Relaxed structures: F-43m SiC(100) on Pnna GeAsSe(001)

10 cells of SiC(100) on 2 of GeAsSe(001), with [02-1] along [100]; the film is strained by +4.7% and +4.7% in the plane and −3.4% along its normal. The learned potential PET-MAD placed the film on the substrate, for up to three pairs of terminations. DFT then relaxed up to 6 Å on each side of the interface, with the rest of the substrate held and the rest of the film rigid, and the same atoms of each slab alone.

The interface (32 As, 90 C, 32 Ge, 32 Se and 90 Si atoms), relaxed in r2SCAN+rVV10:
276
Lattice="10.1823 0 0 0 10.1889 0 0 0 56" pbc="T T F"
Se 4.739 1.583 7.234
Se 9.83 1.583 7.234
Se 2.9 8.609 7.232
Se 7.992 8.609 7.232
As 2.148 4.232 7.509
As 7.239 4.232 7.509
As 0.402 5.965 7.508
As 5.493 5.965 7.508
Ge 3.823 0 8.716
Ge 8.914 0 8.716
Ge 1.03 2.556 8.908
Ge 6.122 2.556 8.908
Ge 1.521 7.64 8.91
Ge 6.612 7.64 8.91
Ge 3.821 5.096 9.112
Ge 8.912 5.096 9.112
As 2.145 0.879 10.308
As 7.237 0.879 10.308
As 0.406 9.315 10.314
As 5.497 9.315 10.314
Se 4.718 3.491 10.588
Se 9.809 3.491 10.588
Se 2.925 6.698 10.587
Se 8.016 6.698 10.587
Se 2.181 3.502 13.211
Se 7.272 3.502 13.211
Se 0.365 6.687 13.211
Se 5.456 6.687 13.211
As 4.691 0.873 13.446
As 9.783 0.873 13.446
As 2.945 9.316 13.446
As 8.037 9.316 13.446
Ge 1.273 5.094 14.696
Ge 6.364 5.094 14.696
Ge 3.595 2.547 14.872
Ge 8.687 2.547 14.872
Ge 4.041 7.642 14.872
Ge 9.133 7.642 14.872
Ge 1.273 0 15.048
Ge 6.364 0 15.048
As 4.691 4.222 16.298
As 9.783 4.222 16.298
As 2.945 5.967 16.298
As 8.037 5.967 16.298
Se 2.181 1.592 16.533
Se 7.272 1.592 16.533
Se 0.365 8.597 16.533
Se 5.456 8.597 16.533
Se 4.726 1.592 19.132
Se 9.818 1.592 19.132
Se 2.91 8.597 19.132
Se 8.002 8.597 19.132
As 2.146 4.222 19.367
As 7.237 4.222 19.367
As 0.4 5.967 19.367
As 5.491 5.967 19.367
Ge 3.818 0 20.618
Ge 8.909 0 20.618
Ge 1.05 2.547 20.794
Ge 6.141 2.547 20.794
Ge 1.496 7.642 20.794
Ge 6.587 7.642 20.794
Ge 3.818 5.094 20.969
Ge 8.909 5.094 20.969
As 2.146 0.873 22.22
As 7.237 0.873 22.22
As 0.4 9.316 22.22
As 5.491 9.316 22.22
Se 4.726 3.502 22.455
Se 9.818 3.502 22.455
Se 2.91 6.687 22.455
Se 8.002 6.687 22.455
As 4.719 0.947 25.031
As 10.162 0.761 25.211
Se 10.03 6.338 25.191
As 8.113 9.658 25.227
Se 7.578 3.123 25.445
As 3.555 8.974 25.42
Se 1.7 3.705 25.484
Se 6.2 6.603 25.784
Ge 8.44 7.555 26.42
Ge 3.209 2.142 26.633
Ge 1.806 10.179 26.609
Ge 6.682 0.955 26.702
Ge 1.776 5.967 26.697
Ge 9.783 2.727 26.785
Ge 6.601 4.555 27.163
Ge 5.208 8.53 27.245
As 3.994 4.2 28.011
Se 0.765 8.654 28.303
As 8.451 5.904 28.357
As 0.571 5.194 29.109
Se 2.578 1.129 29.414
As 3.884 7.518 29.353
Se 7.465 2.873 29.485
Se 7.75 9.568 29.45
C 3.638 4.13 29.823
C 1.932 8.211 29.836
C 7.426 6.28 29.876
C 9.273 2.257 29.965
C 5.962 10.171 30
Si 10.114 3.595 30.849
Si 4.008 5.614 30.82
Si 1.077 6.808 30.799
Si 9.091 0.759 30.947
Si 3.132 2.733 30.868
Si 7.186 4.831 30.928
Si 7.968 7.663 30.901
Si 5.104 8.867 30.924
Si 2.074 9.735 30.925
Si 6.156 1.461 30.996
C 9.666 7.299 31.849
C 0.481 0.103 31.88
C 4.62 2.139 31.945
C 1.532 3.174 31.89
C 5.577 5.197 31.924
C 2.53 6.204 31.931
C 8.678 4.265 31.985
C 6.557 8.209 32.026
C 3.578 9.314 32.007
C 7.64 1.125 32.111
Si 4.077 0.632 33.035
Si 1.017 1.654 32.963
Si 8.165 2.693 33.036
Si 5.1 3.676 33
Si 2.015 4.695 32.989
Si 9.173 5.762 32.997
Si 6.085 6.707 33.036
Si 3.055 7.743 33.007
Si 10.159 8.781 32.969
Si 7.103 9.764 33.061
C 2.531 1.147 34.048
C 3.554 4.181 34.043
C 1.514 8.267 34.036
C 5.586 0.11 34.091
C 9.697 2.164 34.058
C 6.621 3.187 34.072
C 0.507 5.227 34.052
C 7.638 6.231 34.074
C 4.56 7.226 34.076
C 8.656 9.269 34.068
Si 9.167 0.625 35.108
Si 6.105 1.645 35.121
Si 3.045 2.666 35.111
Si 0.003 3.691 35.115
Si 7.129 4.705 35.122
Si 4.059 5.707 35.118
Si 1.015 6.741 35.11
Si 8.143 7.753 35.121
Si 5.08 8.768 35.125
Si 2.027 9.796 35.103
C 0.505 0.114 36.169
C 7.632 1.133 36.169
C 4.577 2.152 36.169
C 1.523 3.171 36.169
C 8.65 4.19 36.169
C 5.596 5.209 36.169
C 2.541 6.227 36.169
C 9.669 7.246 36.169
C 6.614 8.265 36.169
C 3.559 9.284 36.169
Si 4.068 0.624 37.219
Si 1.014 1.643 37.219
Si 8.141 2.661 37.219
Si 5.087 3.68 37.219
Si 2.032 4.699 37.219
Si 9.159 5.718 37.219
Si 6.105 6.737 37.219
Si 3.05 7.756 37.219
Si 10.178 8.775 37.219
Si 7.123 9.793 37.219
C 5.596 0.114 38.27
C 2.541 1.133 38.27
C 9.669 2.152 38.27
C 6.614 3.171 38.27
C 3.559 4.19 38.27
C 0.505 5.209 38.27
C 7.632 6.227 38.27
C 4.577 7.246 38.27
C 1.523 8.265 38.27
C 8.65 9.284 38.27
Si 9.159 0.624 39.32
Si 6.105 1.643 39.32
Si 3.05 2.661 39.32
Si 10.178 3.68 39.32
Si 7.123 4.699 39.32
Si 4.068 5.718 39.32
Si 1.014 6.737 39.32
Si 8.141 7.756 39.32
Si 5.087 8.775 39.32
Si 2.032 9.793 39.32
C 0.505 0.114 40.37
C 7.632 1.133 40.37
C 4.577 2.152 40.37
C 1.523 3.171 40.37
C 8.65 4.19 40.37
C 5.596 5.209 40.37
C 2.541 6.227 40.37
C 9.669 7.246 40.37
C 6.614 8.265 40.37
C 3.559 9.284 40.37
Si 4.068 0.624 41.421
Si 1.014 1.643 41.421
Si 8.141 2.661 41.421
Si 5.087 3.68 41.421
Si 2.032 4.699 41.421
Si 9.159 5.718 41.421
Si 6.105 6.737 41.421
Si 3.05 7.756 41.421
Si 10.178 8.775 41.421
Si 7.123 9.793 41.421
C 5.596 0.114 42.471
C 2.541 1.133 42.471
C 9.669 2.152 42.471
C 6.614 3.171 42.471
C 3.559 4.19 42.471
C 0.505 5.209 42.471
C 7.632 6.227 42.471
C 4.577 7.246 42.471
C 1.523 8.265 42.471
C 8.65 9.284 42.471
Si 9.162 0.623 43.51
Si 6.104 1.644 43.51
Si 3.053 2.661 43.51
Si 10.177 3.682 43.51
Si 7.125 4.699 43.51
Si 4.067 5.72 43.51
Si 1.016 6.737 43.51
Si 8.14 7.757 43.51
Si 5.089 8.774 43.51
Si 2.031 9.795 43.51
C 0.504 0.115 44.577
C 7.633 1.133 44.56
C 4.577 2.153 44.577
C 1.523 3.17 44.56
C 8.65 4.191 44.577
C 5.596 5.208 44.56
C 2.541 6.228 44.577
C 9.669 7.246 44.56
C 6.614 8.266 44.577
C 3.56 9.284 44.56
Si 4.064 0.606 45.605
Si 1.02 1.662 45.607
Si 8.137 2.644 45.605
Si 5.093 3.699 45.607
Si 2.028 4.681 45.605
Si 9.166 5.737 45.607
Si 6.101 6.719 45.605
Si 3.057 7.775 45.607
Si 10.174 8.757 45.605
Si 7.129 9.813 45.607
C 5.594 0.115 46.665
C 2.545 1.132 46.663
C 9.666 2.152 46.665
C 6.617 3.17 46.663
C 3.557 4.19 46.665
C 0.508 5.208 46.663
C 7.63 6.228 46.665
C 4.581 7.246 46.663
C 1.521 8.266 46.665
C 8.654 9.283 46.663
Si 9.464 0.523 47.654
Si 5.808 1.744 47.658
Si 3.354 2.561 47.654
Si 9.881 3.782 47.658
Si 7.427 4.598 47.654
Si 3.771 5.819 47.658
Si 1.318 6.636 47.654
Si 7.844 7.857 47.658
Si 5.391 8.674 47.654
Si 1.735 9.895 47.658
C 0.515 0.137 48.783
C 4.588 2.175 48.783
C 8.661 4.213 48.783
C 2.552 6.25 48.783
C 6.625 8.288 48.783

The strained slab of F-43m SiC(100) alone (90 C and 90 Si atoms), relaxed in r2SCAN+rVV10:
180
Lattice="10.1823 0 0 0 10.1889 0 0 0 32" pbc="T T F"
C 5.546 0.112 6.496
C 9.614 2.15 6.497
C 3.506 4.187 6.496
C 7.577 6.226 6.495
C 1.47 8.263 6.495
Si 9.288 0.938 7.641
Si 6.006 1.278 7.641
Si 3.179 2.976 7.641
Si 10.079 3.315 7.643
Si 7.249 5.014 7.64
Si 3.969 5.353 7.642
Si 1.139 7.053 7.64
Si 8.042 7.39 7.64
Si 5.215 9.091 7.641
Si 1.934 9.428 7.641
C 0.524 0.095 8.633
C 7.645 1.103 8.633
C 4.596 2.133 8.635
C 1.537 3.139 8.633
C 8.666 4.171 8.632
C 5.609 5.178 8.634
C 2.556 6.21 8.631
C 9.68 7.215 8.634
C 6.632 8.247 8.632
C 3.574 9.252 8.634
Si 4.071 0.603 9.685
Si 1.038 1.615 9.693
Si 8.148 2.64 9.685
Si 5.115 3.652 9.693
Si 2.039 4.678 9.684
Si 9.184 5.689 9.693
Si 6.109 6.716 9.685
Si 3.074 7.727 9.692
Si 10.181 8.753 9.685
Si 7.146 9.767 9.692
C 5.608 0.092 10.742
C 2.556 1.111 10.747
C 9.683 2.129 10.744
C 6.633 3.146 10.747
C 3.576 4.168 10.741
C 0.522 5.184 10.745
C 7.646 6.206 10.742
C 4.593 7.224 10.746
C 1.536 8.242 10.743
C 8.665 9.261 10.745
Si 9.175 0.604 11.795
Si 6.118 1.615 11.796
Si 3.067 2.644 11.796
Si 0.009 3.654 11.796
Si 7.14 4.681 11.794
Si 4.082 5.692 11.794
Si 1.03 6.716 11.794
Si 8.155 7.73 11.793
Si 5.102 8.756 11.795
Si 2.045 9.767 11.795
C 0.519 0.092 12.85
C 7.647 1.111 12.85
C 4.592 2.13 12.85
C 1.538 3.149 12.85
C 8.665 4.168 12.85
C 5.61 5.186 12.85
C 2.556 6.205 12.85
C 9.683 7.224 12.85
C 6.629 8.243 12.85
C 3.574 9.262 12.85
Si 4.083 0.601 13.9
Si 1.028 1.62 13.9
Si 8.156 2.639 13.9
Si 5.101 3.658 13.9
Si 2.047 4.677 13.9
Si 9.174 5.696 13.9
Si 6.12 6.715 13.9
Si 3.065 7.734 13.9
Si 0.01 8.752 13.9
Si 7.138 9.771 13.9
C 5.61 0.092 14.95
C 2.556 1.111 14.95
C 9.683 2.13 14.95
C 6.629 3.149 14.95
C 3.574 4.168 14.95
C 0.519 5.186 14.95
C 7.647 6.205 14.95
C 4.592 7.224 14.95
C 1.538 8.243 14.95
C 8.665 9.262 14.95
Si 9.174 0.601 16.001
Si 6.12 1.62 16.001
Si 3.065 2.639 16.001
Si 0.01 3.658 16.001
Si 7.138 4.677 16.001
Si 4.083 5.696 16.001
Si 1.028 6.715 16.001
Si 8.156 7.734 16.001
Si 5.101 8.752 16.001
Si 2.047 9.771 16.001
C 0.519 0.092 17.051
C 7.647 1.111 17.051
C 4.592 2.13 17.051
C 1.538 3.149 17.051
C 8.665 4.168 17.051
C 5.61 5.186 17.051
C 2.556 6.205 17.051
C 9.683 7.224 17.051
C 6.629 8.243 17.051
C 3.574 9.262 17.051
Si 4.083 0.601 18.101
Si 1.028 1.62 18.101
Si 8.156 2.639 18.101
Si 5.101 3.658 18.101
Si 2.047 4.677 18.101
Si 9.174 5.696 18.101
Si 6.12 6.715 18.101
Si 3.065 7.734 18.101
Si 0.01 8.752 18.101
Si 7.138 9.771 18.101
C 5.61 0.092 19.152
C 2.556 1.111 19.152
C 9.683 2.13 19.152
C 6.629 3.149 19.152
C 3.574 4.168 19.152
C 0.519 5.186 19.152
C 7.647 6.205 19.152
C 4.592 7.224 19.152
C 1.538 8.243 19.152
C 8.665 9.262 19.152
Si 9.177 0.601 20.19
Si 6.119 1.622 20.191
Si 3.067 2.639 20.19
Si 0.009 3.659 20.191
Si 7.14 4.677 20.19
Si 4.082 5.697 20.191
Si 1.031 6.714 20.19
Si 8.155 7.735 20.191
Si 5.104 8.752 20.19
Si 2.046 9.773 20.191
C 7.648 1.111 21.241
C 1.538 3.148 21.241
C 5.611 5.186 21.241
C 9.684 7.224 21.241
C 3.575 9.261 21.241
C 0.519 0.093 21.257
C 4.592 2.131 21.257
C 8.665 4.168 21.257
C 2.556 6.206 21.257
C 6.629 8.244 21.257
Si 4.079 0.584 22.285
Si 1.035 1.639 22.287
Si 8.152 2.622 22.285
Si 5.108 3.677 22.287
Si 2.043 4.659 22.285
Si 9.181 5.715 22.287
Si 6.115 6.697 22.285
Si 3.071 7.753 22.287
Si 0.006 8.735 22.285
Si 7.144 9.79 22.287
C 5.608 0.092 23.346
C 2.559 1.11 23.343
C 9.681 2.13 23.346
C 6.632 3.148 23.343
C 3.572 4.168 23.346
C 0.523 5.186 23.343
C 7.645 6.206 23.346
C 4.596 7.223 23.343
C 1.535 8.243 23.346
C 8.669 9.261 23.343
Si 9.479 0.501 24.335
Si 5.822 1.722 24.338
Si 3.369 2.538 24.335
Si 9.895 3.759 24.338
Si 7.442 4.576 24.335
Si 3.786 5.797 24.338
Si 1.333 6.614 24.335
Si 7.859 7.835 24.338
Si 5.406 8.652 24.335
Si 1.75 9.873 24.338
C 0.53 0.115 25.463
C 4.603 2.153 25.463
C 8.676 4.191 25.463
C 2.566 6.228 25.463
C 6.639 8.266 25.463

The interface (32 As, 90 C, 32 Ge, 32 Se and 90 Si atoms), relaxed in r2SCAN+rVV10:
276
Lattice="10.1823 0 0 0 10.1889 0 0 0 56" pbc="T T F"
Se 4.739 1.583 6.923
Se 9.83 1.583 6.923
Se 2.9 8.609 6.921
Se 7.992 8.609 6.921
As 2.148 4.232 7.199
As 7.239 4.232 7.199
As 0.402 5.965 7.197
As 5.493 5.965 7.197
Ge 3.823 0 8.405
Ge 8.914 0 8.405
Ge 1.03 2.556 8.597
Ge 6.122 2.556 8.597
Ge 1.521 7.64 8.599
Ge 6.612 7.64 8.599
Ge 3.821 5.096 8.801
Ge 8.912 5.096 8.801
As 2.145 0.879 9.997
As 7.237 0.879 9.997
As 0.406 9.315 10.003
As 5.497 9.315 10.003
Se 4.718 3.491 10.277
Se 9.809 3.491 10.277
Se 2.925 6.698 10.276
Se 8.016 6.698 10.276
Se 2.181 3.502 12.9
Se 7.272 3.502 12.9
Se 0.365 6.687 12.9
Se 5.456 6.687 12.9
As 4.691 0.873 13.135
As 9.783 0.873 13.135
As 2.945 9.316 13.135
As 8.037 9.316 13.135
Ge 1.273 5.094 14.385
Ge 6.364 5.094 14.385
Ge 3.595 2.547 14.561
Ge 8.687 2.547 14.561
Ge 4.041 7.642 14.561
Ge 9.133 7.642 14.561
Ge 1.273 0 14.737
Ge 6.364 0 14.737
As 4.691 4.222 15.988
As 9.783 4.222 15.988
As 2.945 5.967 15.988
As 8.037 5.967 15.988
Se 2.181 1.592 16.223
Se 7.272 1.592 16.223
Se 0.365 8.597 16.223
Se 5.456 8.597 16.223
Se 4.726 1.592 18.821
Se 9.818 1.592 18.821
Se 2.91 8.597 18.821
Se 8.002 8.597 18.821
As 2.146 4.222 19.056
As 7.237 4.222 19.056
As 0.4 5.967 19.056
As 5.491 5.967 19.056
Ge 3.818 0 20.307
Ge 8.909 0 20.307
Ge 1.05 2.547 20.483
Ge 6.141 2.547 20.483
Ge 1.496 7.642 20.483
Ge 6.587 7.642 20.483
Ge 3.818 5.094 20.658
Ge 8.909 5.094 20.658
As 2.146 0.873 21.909
As 7.237 0.873 21.909
As 0.4 9.316 21.909
As 5.491 9.316 21.909
Se 4.726 3.502 22.144
Se 9.818 3.502 22.144
Se 2.91 6.687 22.144
Se 8.002 6.687 22.144
As 9.914 0.679 24.814
Se 7.149 3.025 24.813
Se 0.288 6.905 24.793
Se 2.136 3.735 24.916
Se 5.443 6.459 24.87
As 7.925 9.438 24.938
As 4.504 0.821 25.198
As 3.096 9.086 25.353
Ge 9.389 2.91 25.935
Ge 6.582 4.854 26.192
Ge 1.682 5.699 26.318
Ge 8.856 7.65 26.366
Ge 3.438 2.599 26.515
Ge 6.566 0.486 26.586
Ge 1.175 9.95 26.557
Ge 3.887 6.983 26.752
As 4.618 4.377 27.697
As 8.071 5.882 27.885
Se 5.922 8.691 27.864
Se 1.707 1.692 28.008
Se 8.363 1.718 27.979
As 0.21 4.998 28.261
Se 9.891 8.845 28.282
As 3.097 8.206 29.645
Si 0.183 6.875 29.8
Si 2.341 0.426 29.922
Si 8.154 2.701 29.979
Si 4.289 4.73 29.959
Si 6.193 8.994 30.048
C 2.783 4.391 30.849
C 1.654 7.452 30.834
C 0.835 0.329 30.934
C 6.719 2.343 30.95
C 9.578 3.295 30.871
C 5.637 5.378 30.918
C 8.935 6.508 30.878
C 4.664 8.464 30.907
C 7.643 9.46 30.914
C 3.583 1.234 30.963
Si 0.119 1.816 31.843
Si 9.245 4.902 31.834
Si 7.214 0.785 31.916
Si 3.16 2.833 31.863
Si 6.209 3.865 31.915
Si 2.18 5.872 31.862
Si 5.198 6.888 31.928
Si 8.256 7.957 31.856
Si 1.12 8.956 31.937
Si 4.184 9.986 32.001
C 1.625 2.359 32.948
C 0.628 5.379 32.915
C 5.703 0.306 33.018
C 8.774 1.289 32.955
C 4.68 3.335 32.978
C 7.737 4.407 32.964
C 3.658 6.419 32.979
C 6.73 7.422 32.959
C 9.772 8.463 32.964
C 2.654 9.43 33.023
Si 2.134 0.812 34.019
Si 5.196 1.834 34.038
Si 8.262 2.846 33.992
Si 1.123 3.868 34.005
Si 4.173 4.871 34.018
Si 7.232 5.907 34.021
Si 0.103 6.914 33.993
Si 6.226 8.95 34.028
Si 9.276 9.977 34.024
Si 3.16 7.921 34.053
C 0.618 0.3 35.079
C 3.663 1.317 35.078
C 6.736 2.339 35.071
C 9.779 3.356 35.065
C 2.648 4.372 35.075
C 5.702 5.389 35.074
C 8.764 6.409 35.067
C 1.622 7.417 35.078
C 4.696 8.44 35.084
C 7.749 9.463 35.077
Si 7.234 0.804 36.125
Si 0.107 1.823 36.125
Si 3.162 2.842 36.125
Si 6.216 3.861 36.125
Si 9.271 4.88 36.125
Si 2.143 5.899 36.125
Si 5.198 6.918 36.125
Si 8.253 7.937 36.125
Si 1.125 8.956 36.125
Si 4.18 9.974 36.125
C 5.707 0.295 37.175
C 8.762 1.314 37.175
C 1.634 2.333 37.175
C 4.689 3.352 37.175
C 7.744 4.37 37.175
C 0.616 5.389 37.175
C 3.671 6.408 37.175
C 6.725 7.427 37.175
C 9.78 8.446 37.175
C 2.653 9.465 37.175
Si 2.143 0.804 38.225
Si 5.198 1.823 38.225
Si 8.253 2.842 38.225
Si 1.125 3.861 38.225
Si 4.18 4.88 38.225
Si 7.234 5.899 38.225
Si 0.107 6.918 38.225
Si 3.162 7.937 38.225
Si 6.216 8.956 38.225
Si 9.271 9.974 38.225
C 0.616 0.295 39.276
C 3.671 1.314 39.276
C 6.725 2.333 39.276
C 9.78 3.352 39.276
C 2.653 4.37 39.276
C 5.707 5.389 39.276
C 8.762 6.408 39.276
C 1.634 7.427 39.276
C 4.689 8.446 39.276
C 7.744 9.465 39.276
Si 7.234 0.804 40.326
Si 0.107 1.823 40.326
Si 3.162 2.842 40.326
Si 6.216 3.861 40.326
Si 9.271 4.88 40.326
Si 2.143 5.899 40.326
Si 5.198 6.918 40.326
Si 8.253 7.937 40.326
Si 1.125 8.956 40.326
Si 4.18 9.974 40.326
C 5.707 0.295 41.377
C 8.762 1.314 41.377
C 1.634 2.333 41.377
C 4.689 3.352 41.377
C 7.744 4.37 41.377
C 0.616 5.389 41.377
C 3.671 6.408 41.377
C 6.725 7.427 41.377
C 9.78 8.446 41.377
C 2.653 9.465 41.377
Si 2.143 0.804 42.427
Si 5.198 1.823 42.427
Si 8.253 2.842 42.427
Si 1.125 3.861 42.427
Si 4.18 4.88 42.427
Si 7.234 5.899 42.427
Si 0.107 6.918 42.427
Si 3.162 7.937 42.427
Si 6.216 8.956 42.427
Si 9.271 9.974 42.427
C 0.62 0.281 43.475
C 3.667 1.325 43.477
C 6.73 2.319 43.475
C 9.776 3.363 43.477
C 2.657 4.357 43.475
C 5.703 5.401 43.477
C 8.766 6.394 43.475
C 1.631 7.438 43.477
C 4.693 8.432 43.475
C 7.74 9.476 43.477
Si 0.108 1.821 44.493
Si 6.218 3.859 44.493
Si 2.145 5.897 44.493
Si 8.254 7.935 44.493
Si 4.181 9.973 44.493
Si 7.235 0.803 44.554
Si 3.162 2.841 44.554
Si 9.271 4.879 44.554
Si 5.198 6.916 44.554
Si 1.125 8.954 44.554
C 5.627 0.265 45.583
C 8.846 1.339 45.582
C 1.554 2.303 45.583
C 4.773 3.377 45.582
C 7.663 4.341 45.583
C 0.7 5.415 45.582
C 3.59 6.379 45.583
C 6.809 7.453 45.582
C 9.699 8.416 45.583
C 2.736 9.491 45.582
Si 2.144 0.802 46.652
Si 5.201 1.822 46.653
Si 8.254 2.84 46.652
Si 1.128 3.86 46.653
Si 4.181 4.877 46.652
Si 7.237 5.898 46.653
Si 0.108 6.915 46.652
Si 3.164 7.936 46.653
Si 6.217 8.953 46.652
Si 9.274 9.973 46.653
C 6.921 1.754 47.566
C 3.481 1.888 47.565
C 2.848 3.791 47.566
C 9.59 3.926 47.565
C 8.957 5.829 47.566
C 5.517 5.964 47.565
C 4.884 7.867 47.566
C 1.444 8.001 47.565
C 0.811 9.905 47.566
C 7.553 10.039 47.565
Si 7.226 0.795 49.134
Si 3.153 2.833 49.134
Si 9.262 4.87 49.134
Si 5.189 6.908 49.134
Si 1.116 8.946 49.134

The strained slab of F-43m SiC(100) alone (90 C and 90 Si atoms), relaxed in r2SCAN+rVV10:
180
Lattice="10.1823 0 0 0 10.1889 0 0 0 33.6" pbc="T T F"
Si 2.568 0.312 6.9
Si 4.505 4.367 6.902
Si 0.621 6.444 6.906
Si 8.704 2.355 7.914
Si 6.607 8.454 7.916
C 7.121 1.833 8.38
C 0.094 2.878 8.392
C 5.029 7.929 8.392
C 8.193 8.978 8.381
C 1.772 0.039 8.57
C 3.363 0.589 8.568
C 3.741 4.095 8.576
C 5.338 4.63 8.565
C 9.97 6.177 8.568
C 1.385 6.716 8.581
Si 7.655 0.31 9.395
Si 0.667 1.366 9.424
Si 6.495 3.327 9.397
Si 9.832 4.443 9.406
Si 5.476 6.364 9.404
Si 8.813 7.484 9.398
Si 4.46 9.443 9.42
Si 3.565 2.337 9.451
Si 2.564 5.404 9.457
Si 1.563 8.478 9.452
C 9.231 0.806 10.444
C 8.141 3.946 10.38
C 7.165 6.863 10.38
C 6.077 10.004 10.442
C 5.098 2.748 10.546
C 0.031 8.06 10.545
C 2.059 1.934 10.577
C 1.097 4.837 10.566
C 4.029 5.973 10.566
C 3.071 8.877 10.577
Si 8.679 2.368 11.491
Si 7.653 5.405 11.505
Si 6.631 8.443 11.49
Si 2.563 0.31 11.562
Si 5.619 1.287 11.575
Si 1.551 3.378 11.631
Si 4.583 4.367 11.556
Si 0.542 6.442 11.557
Si 3.577 7.433 11.631
Si 9.694 9.522 11.573
C 4.088 0.803 12.624
C 7.161 1.836 12.591
C 10.179 2.86 12.617
C 3.084 3.878 12.647
C 6.127 4.892 12.589
C 9.18 5.916 12.589
C 2.043 6.931 12.647
C 5.131 7.95 12.617
C 8.15 8.974 12.589
C 1.041 10.007 12.626
Si 7.655 0.31 13.667
Si 0.527 1.329 13.667
Si 3.582 2.348 13.667
Si 6.637 3.367 13.667
Si 9.691 4.386 13.667
Si 2.564 5.405 13.667
Si 5.619 6.424 13.667
Si 8.673 7.443 13.667
Si 1.546 8.461 13.667
Si 4.6 9.48 13.667
C 9.182 0.82 14.718
C 2.055 1.839 14.718
C 5.109 2.858 14.718
C 8.164 3.877 14.718
C 1.036 4.895 14.718
C 4.091 5.914 14.718
C 7.146 6.933 14.718
C 0.018 7.952 14.718
C 3.073 8.971 14.718
C 6.128 9.99 14.718
Si 2.564 0.31 15.768
Si 5.619 1.329 15.768
Si 8.673 2.348 15.768
Si 1.546 3.367 15.768
Si 4.6 4.386 15.768
Si 7.655 5.405 15.768
Si 0.527 6.424 15.768
Si 3.582 7.443 15.768
Si 6.637 8.461 15.768
Si 9.691 9.48 15.768
C 4.091 0.82 16.818
C 7.146 1.839 16.818
C 0.018 2.858 16.818
C 3.073 3.877 16.818
C 6.128 4.895 16.818
C 9.182 5.914 16.818
C 2.055 6.933 16.818
C 5.109 7.952 16.818
C 8.164 8.971 16.818
C 1.036 9.99 16.818
Si 7.655 0.31 17.869
Si 0.527 1.329 17.869
Si 3.582 2.348 17.869
Si 6.637 3.367 17.869
Si 9.691 4.386 17.869
Si 2.564 5.405 17.869
Si 5.619 6.424 17.869
Si 8.673 7.443 17.869
Si 1.546 8.461 17.869
Si 4.6 9.48 17.869
C 9.182 0.82 18.919
C 2.055 1.839 18.919
C 5.109 2.858 18.919
C 8.164 3.877 18.919
C 1.036 4.895 18.919
C 4.091 5.914 18.919
C 7.146 6.933 18.919
C 0.018 7.952 18.919
C 3.073 8.971 18.919
C 6.128 9.99 18.919
Si 2.564 0.31 19.969
Si 5.619 1.329 19.969
Si 8.673 2.348 19.969
Si 1.546 3.367 19.969
Si 4.6 4.386 19.969
Si 7.655 5.405 19.969
Si 0.527 6.424 19.969
Si 3.582 7.443 19.969
Si 6.637 8.461 19.969
Si 9.691 9.48 19.969
C 4.087 0.831 21.019
C 7.15 1.825 21.018
C 0.014 2.869 21.019
C 3.077 3.863 21.018
C 6.124 4.907 21.019
C 9.187 5.9 21.018
C 2.051 6.944 21.019
C 5.114 7.938 21.018
C 8.16 8.982 21.019
C 1.041 9.976 21.018
Si 0.529 1.328 22.035
Si 6.638 3.365 22.035
Si 2.565 5.403 22.035
Si 8.675 7.441 22.035
Si 4.602 9.479 22.035
Si 7.655 0.309 22.097
Si 3.582 2.347 22.097
Si 9.691 4.385 22.097
Si 5.619 6.422 22.097
Si 1.546 8.46 22.097
C 9.266 0.845 23.125
C 1.974 1.809 23.125
C 5.193 2.883 23.125
C 8.083 3.847 23.125
C 1.12 4.921 23.125
C 4.011 5.885 23.125
C 7.23 6.959 23.125
C 10.12 7.923 23.125
C 3.157 8.996 23.125
C 6.047 9.96 23.125
Si 2.564 0.308 24.194
Si 5.621 1.328 24.196
Si 8.674 2.345 24.194
Si 1.548 3.366 24.196
Si 4.601 4.383 24.194
Si 7.658 5.404 24.196
Si 0.528 6.421 24.194
Si 3.585 7.442 24.196
Si 6.637 8.459 24.194
Si 9.694 9.479 24.196
C 7.341 1.26 25.108
C 3.901 1.394 25.107
C 3.268 3.297 25.108
C 10.01 3.432 25.107
C 9.377 5.335 25.108
C 5.937 5.47 25.107
C 5.305 7.373 25.108
C 1.865 7.507 25.107
C 1.232 9.411 25.108
C 7.974 9.545 25.107
Si 7.646 0.301 26.677
Si 3.573 2.339 26.677
Si 9.682 4.376 26.677
Si 5.61 6.414 26.677
Si 1.537 8.452 26.677
